Relaxed structures from a DFT study of these cases:
- the reaction Al(hfac)* + Hhfac(g) → Al(hfac)2* + H* (on O) at a top Al atom (originally bonded to 3 O) on bare α-Al2O3(0001)
- a top Al atom (originally bonded to 3 O) carrying 1 hfac (the surface has 1 H on its O atoms) on bare α-Al2O3(0001)
- a top Al atom (originally bonded to 3 O) carrying 2 hfac (the surface has 2 H on its O atoms) on bare α-Al2O3(0001)

They can include metastable forms and reference structures, such as a clean host or a free molecule. Learned potentials proposed many of the starting structures, and made any amorphous part.

A slab (Al56C10F12H4O88), relaxed in r2SCAN+rVV10 with the first 35 atoms held:
170
Lattice="12.5758 0 0 -6.2879 10.891 0 0 0 27.5" pbc="T T F"
Al 0.001 0 6
Al 8.085 1.556 6
Al 3.594 3.112 6
Al -0.897 4.668 6
Al 7.187 6.224 6
Al 2.696 7.78 6
Al -1.796 9.335 6
O 11.002 0.59 6.137
O 1.299 1.069 6.137
O 3.871 1.453 6.137
O 6.511 2.146 6.137
O 9.383 2.625 6.137
O -0.621 3.009 6.137
O 2.019 3.702 6.137
O 4.892 4.181 6.137
O 7.464 4.565 6.137
O -2.472 5.258 6.137
O 0.401 5.737 6.137
O 2.972 6.121 6.137
O 5.612 6.814 6.137
O -4.091 7.293 6.137
O -1.519 7.677 6.137
O 1.121 8.369 6.137
O 3.994 8.848 6.137
O 6.565 9.233 6.137
O -3.37 9.925 6.137
O -0.498 10.404 6.137
O 2.074 10.789 6.137
Al 5.391 1.038 7.002
Al 0.899 2.594 7.002
Al 8.984 4.149 7.002
Al 4.492 5.705 7.002
Al 0.001 7.261 7.002
Al -4.491 8.817 7.002
Al 3.594 10.373 7.002
Al 2.691 0.521 7.283
Al 10.78 2.074 7.288
Al 6.292 3.632 7.281
Al 1.798 5.188 7.283
Al -2.693 6.739 7.281
Al 5.389 8.301 7.279
Al 0.903 9.85 7.282
O 4.276 0.065 8.284
O 6.789 0.565 8.279
O 9.6 0.935 8.274
O -0.203 1.621 8.284
O 2.317 2.111 8.301
O 5.097 2.487 8.288
O 7.863 3.165 8.296
O 10.386 3.668 8.293
O 0.624 4.042 8.287
O 3.379 4.725 8.278
O 5.892 5.22 8.273
O 8.696 5.596 8.285
O -1.11 6.286 8.285
O 1.399 6.782 8.276
O 4.206 7.153 8.266
O 6.962 7.848 8.268
O -3.093 8.344 8.273
O -0.295 8.724 8.291
O 2.483 9.401 8.263
O 4.996 9.902 8.273
O -4.778 10.277 8.286
Al 12.563 0.006 9.184
Al 8.104 1.538 9.18
Al 3.596 3.129 9.193
Al -0.877 4.657 9.186
Al 7.165 6.225 9.163
Al 2.701 7.787 9.156
Al -1.816 9.338 9.168
Al 5.397 1.039 9.523
Al 0.905 2.581 9.598
Al 8.983 4.127 9.617
Al 4.49 5.711 9.579
Al 0.026 7.261 9.608
Al -4.521 8.85 9.585
Al 3.605 10.369 9.601
O 2.982 6.316 10.449
O 8.273 7.207 10.398
O 1.319 8.277 10.429
O 3.822 8.738 10.445
O 8.375 0.107 10.454
O 11.187 0.489 10.47
O 1.131 0.966 10.508
O 6.649 2.013 10.512
O 9.183 2.512 10.485
O -0.597 3.215 10.494
O 2.208 3.571 10.497
O 4.714 4.092 10.477
O 7.488 4.787 10.487
O -2.261 5.158 10.458
O 0.19 5.643 10.499
O 5.787 6.681 10.467
O -1.529 7.885 10.463
O 6.554 9.454 10.461
O -3.19 9.783 10.49
O -0.679 10.353 10.509
O 3.946 1.619 10.551
Al -2.762 6.738 11.158
Al 5.395 8.291 11.448
Al 2.681 0.467 11.535
Al 10.778 2.078 11.489
Al 6.308 3.663 11.46
Al 1.793 5.198 11.477
Al 0.933 9.834 11.472
Al 2.703 7.772 11.713
Al 8.136 1.541 11.771
Al 3.608 3.115 11.803
Al -0.904 4.733 11.813
Al 7.263 6.189 11.782
Al -1.775 9.31 11.77
Al 6.27 10.872 11.772
Al 5.395 1.031 12.269
O 1.578 6.665 12.538
O 6.976 0.447 12.6
O 9.629 1.111 12.637
O -0.4 1.521 12.635
O 2.477 1.99 12.641
O 5.16 2.699 12.611
O 7.743 3.118 12.595
O -2.03 3.583 12.604
O 0.618 4.255 12.638
O 3.212 4.646 12.635
O 8.872 5.934 12.57
O 4.221 7.365 12.594
O 6.795 7.742 12.556
O -0.25 8.874 12.57
O 2.313 9.287 12.594
O 5.144 9.773 12.631
O -2.176 10.836 12.619
Al 0.899 2.592 12.73
H 9.618 3.858 12.68
O 6.109 5.124 12.661
O -2.925 8.241 12.698
O -4.789 10.418 12.659
Al 4.518 5.714 12.756
O -1.187 6.269 12.876
Al 3.582 10.353 12.964
Al -4.555 8.791 13.093
Al 0.19 7.355 13.244
H 7.359 3.052 13.472
Al -2.678 6.748 13.785
O -4.268 7.568 14.714
O 1.133 7.811 14.826
O -1.529 7.88 14.931
F 3.033 10.334 14.994
O -2.658 5.392 15.08
F 6.003 8.709 15.194
F -3.476 10.069 15.197
F 5.096 6.725 15.303
C 7.458 6.843 15.344
C 1.044 8.927 15.388
C -1.356 9 15.494
C 8.9 4.913 15.621
F 8.084 2.694 15.679
C 6.124 7.494 15.712
C -0.126 9.621 15.684
C 7.661 5.552 15.776
F 10.22 2.965 15.948
C 2.38 9.496 15.924
C -2.587 9.678 16.125
C 9.038 3.493 16.2
F 3.233 8.535 16.206
H -0.079 10.575 16.18
H 6.859 5.037 16.284
F -2.261 10.76 16.835
F 6.024 7.599 17.048
F -3.202 8.816 16.954
F 2.213 10.27 16.987
F 8.849 3.52 17.533

A slab (Al56C10F12H4O88), relaxed in r2SCAN+rVV10 with the first 35 atoms held:
170
Lattice="12.5758 0 0 -6.2879 10.891 0 0 0 27.5" pbc="T T F"
Al 0.001 0 6
Al 8.085 1.556 6
Al 3.594 3.112 6
Al -0.897 4.668 6
Al 7.187 6.224 6
Al 2.696 7.78 6
Al -1.796 9.335 6
O 11.002 0.59 6.137
O 1.299 1.069 6.137
O 3.871 1.453 6.137
O 6.511 2.146 6.137
O 9.383 2.625 6.137
O -0.621 3.009 6.137
O 2.019 3.702 6.137
O 4.892 4.181 6.137
O 7.464 4.565 6.137
O -2.472 5.258 6.137
O 0.401 5.737 6.137
O 2.972 6.121 6.137
O 5.612 6.814 6.137
O -4.091 7.293 6.137
O -1.519 7.677 6.137
O 1.121 8.369 6.137
O 3.994 8.848 6.137
O 6.565 9.233 6.137
O -3.37 9.925 6.137
O -0.498 10.404 6.137
O 2.074 10.789 6.137
Al 5.391 1.038 7.002
Al 0.899 2.594 7.002
Al 8.984 4.149 7.002
Al 4.492 5.705 7.002
Al 0.001 7.261 7.002
Al -4.491 8.817 7.002
Al 3.594 10.373 7.002
Al 2.695 0.521 7.283
Al 10.779 2.071 7.281
Al 6.289 3.629 7.281
Al 1.801 5.189 7.284
Al -2.694 6.745 7.278
Al 5.39 8.302 7.28
Al 0.901 9.852 7.288
O 4.271 0.069 8.292
O 6.785 0.559 8.279
O 9.593 0.931 8.274
O -0.208 1.626 8.273
O 2.311 2.123 8.287
O 5.102 2.494 8.288
O 7.867 3.163 8.286
O 10.387 3.657 8.274
O 0.624 4.047 8.282
O 3.38 4.731 8.286
O 5.888 5.225 8.273
O 8.701 5.594 8.274
O -1.11 6.287 8.29
O 1.403 6.782 8.289
O 4.204 7.155 8.279
O 6.962 7.843 8.264
O -3.084 8.349 8.281
O -0.295 8.712 8.304
O 2.479 9.398 8.273
O 4.992 9.9 8.267
O -4.771 10.276 8.281
Al 7.176 6.219 9.148
Al 12.566 0.009 9.162
Al 8.09 1.531 9.177
Al 3.595 3.12 9.187
Al -0.88 4.645 9.155
Al 2.7 7.793 9.177
Al -1.803 9.354 9.202
Al 5.396 1.039 9.572
Al 0.911 2.592 9.591
Al 8.969 4.097 9.595
Al 4.489 5.719 9.574
Al 0.021 7.267 9.61
Al -4.511 8.852 9.591
Al 3.602 10.372 9.602
O -2.255 5.098 10.405
O 8.289 7.204 10.382
O 6.552 9.46 10.426
O 8.367 0.101 10.465
O 11.187 0.495 10.456
O 1.132 0.981 10.462
O 3.904 1.663 10.507
O 6.682 2.034 10.485
O 9.198 2.5 10.478
O -0.591 3.219 10.487
O 2.197 3.599 10.496
O 4.719 4.114 10.496
O 7.483 4.793 10.453
O 0.192 5.65 10.507
O 2.992 6.326 10.489
O 5.787 6.693 10.485
O -1.557 7.874 10.505
O 1.311 8.27 10.463
O 3.818 8.747 10.464
O -3.186 9.765 10.527
O -0.691 10.326 10.497
Al -2.743 6.646 11.083
Al 6.33 3.661 11.441
Al 2.688 0.506 11.49
Al 10.781 2.064 11.478
Al 1.789 5.212 11.497
Al 5.427 8.317 11.457
Al 0.902 9.846 11.479
Al 0.011 0.002 11.726
Al 8.139 1.534 11.759
Al 3.606 3.127 11.783
Al -0.908 4.698 11.76
Al 7.243 6.237 11.753
Al 2.709 7.798 11.755
Al -1.854 9.294 11.858
O 8.846 5.892 12.466
O 6.986 0.46 12.625
Al 5.398 1.039 12.58
O 9.634 1.1 12.642
O -0.391 1.53 12.608
O 2.477 2.022 12.635
O 5.158 2.72 12.62
O 7.763 3.122 12.559
O -2.029 3.58 12.603
O 3.205 4.656 12.636
O 1.572 6.689 12.601
O 4.244 7.383 12.623
O 6.867 7.793 12.557
O -0.283 8.909 12.587
O 2.311 9.312 12.633
O 5.189 9.788 12.599
O -4.755 10.47 12.555
O -2.202 10.867 12.635
H 9.606 3.816 12.662
O 0.59 4.275 12.665
O 6.127 5.14 12.651
Al 4.526 5.717 12.652
O -1.306 6.295 12.712
Al 0.898 2.606 12.764
Al 3.625 10.343 12.965
Al 0.089 7.338 13.123
O -2.941 8.316 13.102
Al -4.622 8.928 13.277
H 7.467 3.152 13.47
Al -2.821 6.604 13.739
O 8.273 7.037 14.897
O 0.071 7.406 14.946
O 7.107 9.459 14.869
F 3.929 9.833 15.005
F 7.779 4.379 15.105
O -2.152 5.538 15.089
F -0.462 2.667 15.391
F 9.96 2.935 15.387
C 7.172 6.655 15.387
C 6.15 8.843 15.393
F 2.798 7.192 15.475
C -1.234 4.881 15.626
C 6.072 7.473 15.628
C 0.544 6.561 15.765
C -1.489 3.381 15.895
F 5.813 4.77 15.924
C 7.077 5.204 15.876
C 5.003 9.745 15.914
F 11.697 0.086 16.119
C 0.009 5.333 16.086
H 5.189 7.052 16.082
C 1.862 7.003 16.416
H 0.59 4.661 16.701
F 4.454 9.263 17.021
F 7.587 5.129 17.122
F 1.681 8.162 17.06
F -1.503 3.161 17.226
F 2.337 6.109 17.294
